Relaxed structures: bilayer Ta2Te3

The layers stand free in vacuum.

One layer alone (4 Ta and 6 Te atoms), relaxed in r2SCAN+rVV10:
10
Lattice="3.5127 0 0 -1.7564 10.2601 0 0 0 27" pbc="T T F"
Te 0 7.083 14.733
Te 0 0.126 15.429
Te 1.757 3.542 15.424
Ta 1.756 6.203 16.736
Ta 0 8.689 16.985
Ta 1.756 1.449 17.294
Ta 0 3.937 17.543
Te 0 6.596 18.855
Te 1.756 10.012 18.851
Te 1.756 3.056 19.546
